Relaxed crystal structures

Ga2AlAsSe3 (Cm), relaxed in r2SCAN+rVV10:
{"group": "Cm", "cell": {"a": 13.002, "b": 3.873, "c": 6.789, "beta": 99.18}, "sites": [["Ga", "2a", 0, 0, 0], ["Ga", "2a", 0.4921, 0, 0.5077], ["Al", "2a", 0.2289, 0, 0.7672], ["As", "2a", 0.4212, 0, 0.8173], ["Se", "2a", 0.1817, 0, 0.0811], ["Se", "2a", 0.681, 0, 0.548], ["Se", "2a", 0.9214, 0, 0.3102]]}

Ga2AlAsS3 (Cm), relaxed in r2SCAN+rVV10:
{"group": "Cm", "cell": {"a": 12.712, "b": 3.756, "c": 6.583, "beta": 99.64}, "sites": [["Ga", "2a", 0, 0, 0], ["Ga", "2a", 0.4888, 0, 0.4965], ["Al", "2a", 0.2198, 0, 0.7618], ["As", "2a", 0.4152, 0, 0.81], ["S", "2a", 0.1762, 0, 0.0684], ["S", "2a", 0.6728, 0, 0.5553], ["S", "2a", 0.9273, 0, 0.305]]}

In2AlAsSe3 (Cm), relaxed in r2SCAN+rVV10:
{"group": "Cm", "cell": {"a": 13.462, "b": 4.048, "c": 7.258, "beta": 99.22}, "sites": [["In", "2a", 0, 0, 0], ["In", "2a", 0.4905, 0, 0.5075], ["Al", "2a", 0.23, 0, 0.7737], ["As", "2a", 0.4144, 0, 0.8134], ["Se", "2a", 0.1898, 0, 0.0727], ["Se", "2a", 0.6877, 0, 0.5724], ["Se", "2a", 0.9154, 0, 0.3053]]}

Ga2AlPSe3 (Cm), relaxed in r2SCAN+rVV10:
{"group": "Cm", "cell": {"a": 12.806, "b": 3.826, "c": 6.71, "beta": 99.08}, "sites": [["Ga", "2a", 0, 0, 0], ["Ga", "2a", 0.4941, 0, 0.5191], ["Al", "2a", 0.2366, 0, 0.7737], ["P", "2a", 0.4254, 0, 0.8235], ["Se", "2a", 0.184, 0, 0.0872], ["Se", "2a", 0.6853, 0, 0.5518], ["Se", "2a", 0.9216, 0, 0.3172]]}

In2AlAsS3 (Cm), relaxed in r2SCAN+rVV10:
{"group": "Cm", "cell": {"a": 13.234, "b": 3.933, "c": 7.12, "beta": 100.09}, "sites": [["In", "2a", 0, 0, 0], ["In", "2a", 0.4844, 0, 0.5006], ["Al", "2a", 0.2201, 0, 0.7722], ["As", "2a", 0.407, 0, 0.8078], ["S", "2a", 0.1845, 0, 0.0604], ["S", "2a", 0.6769, 0, 0.5874], ["S", "2a", 0.9227, 0, 0.3003]]}

Ga2AlAsSe2S (Cm), relaxed in r2SCAN+rVV10:
{"group": "Cm", "cell": {"a": 12.973, "b": 3.824, "c": 6.661, "beta": 99.26}, "sites": [["Ga", "2a", 0, 0, 0], ["Ga", "2a", 0.4905, 0, 0.4955], ["Al", "2a", 0.2275, 0, 0.7609], ["As", "2a", 0.4199, 0, 0.811], ["Se", "2a", 0.1821, 0, 0.081], ["Se", "2a", 0.6798, 0, 0.536], ["S", "2a", 0.9301, 0, 0.3072]]}

In2AlAsSe2S (Cm), relaxed in r2SCAN+rVV10:
{"group": "Cm", "cell": {"a": 13.475, "b": 4.005, "c": 7.109, "beta": 99.6}, "sites": [["In", "2a", 0, 0, 0], ["In", "2a", 0.4871, 0, 0.4984], ["Al", "2a", 0.2272, 0, 0.769], ["As", "2a", 0.4116, 0, 0.8093], ["Se", "2a", 0.1896, 0, 0.0752], ["Se", "2a", 0.6846, 0, 0.5618], ["S", "2a", 0.9243, 0, 0.3034]]}

Ga2Se3 (Imm2), relaxed in r2SCAN+rVV10:
{"group": "Imm2", "cell": {"a": 3.834, "b": 11.569, "c": 5.572}, "sites": [["Ga", "4d", 0, 0.34, 0], ["Se", "2b", 0, 0.5, 0.2553], ["Se", "4d", 0, 0.159, 0.2245]]}

Ga2S3 (Imm2), relaxed in r2SCAN+rVV10:
{"group": "Imm2", "cell": {"a": 3.657, "b": 11.054, "c": 5.291}, "sites": [["Ga", "4d", 0, 0.3411, 0], ["S", "2b", 0, 0.5, 0.2507], ["S", "4d", 0, 0.1636, 0.2311]]}

In2Se3 (Imm2), relaxed in r2SCAN+rVV10:
{"group": "Imm2", "cell": {"a": 4.084, "b": 12.308, "c": 5.78}, "sites": [["In", "4d", 0, 0.3416, 0], ["Se", "2b", 0, 0.5, 0.2765], ["Se", "4d", 0, 0.1527, 0.2103]]}

In2S3 (Imm2), relaxed in r2SCAN+rVV10:
{"group": "Imm2", "cell": {"a": 3.943, "b": 11.966, "c": 5.481}, "sites": [["In", "4d", 0, 0.3435, 0], ["S", "2b", 0, 0.5, 0.272], ["S", "4d", 0, 0.1592, 0.2165]]}

In2AlPS3 (Cm), relaxed in r2SCAN+rVV10:
{"group": "Cm", "cell": {"a": 12.972, "b": 3.894, "c": 7.027, "beta": 99.62}, "sites": [["In", "2a", 0, 0, 0], ["In", "2a", 0.488, 0, 0.5075], ["Al", "2a", 0.2285, 0, 0.7755], ["P", "2a", 0.4126, 0, 0.8124], ["S", "2a", 0.1877, 0, 0.0649], ["S", "2a", 0.6838, 0, 0.5869], ["S", "2a", 0.9216, 0, 0.3058]]}
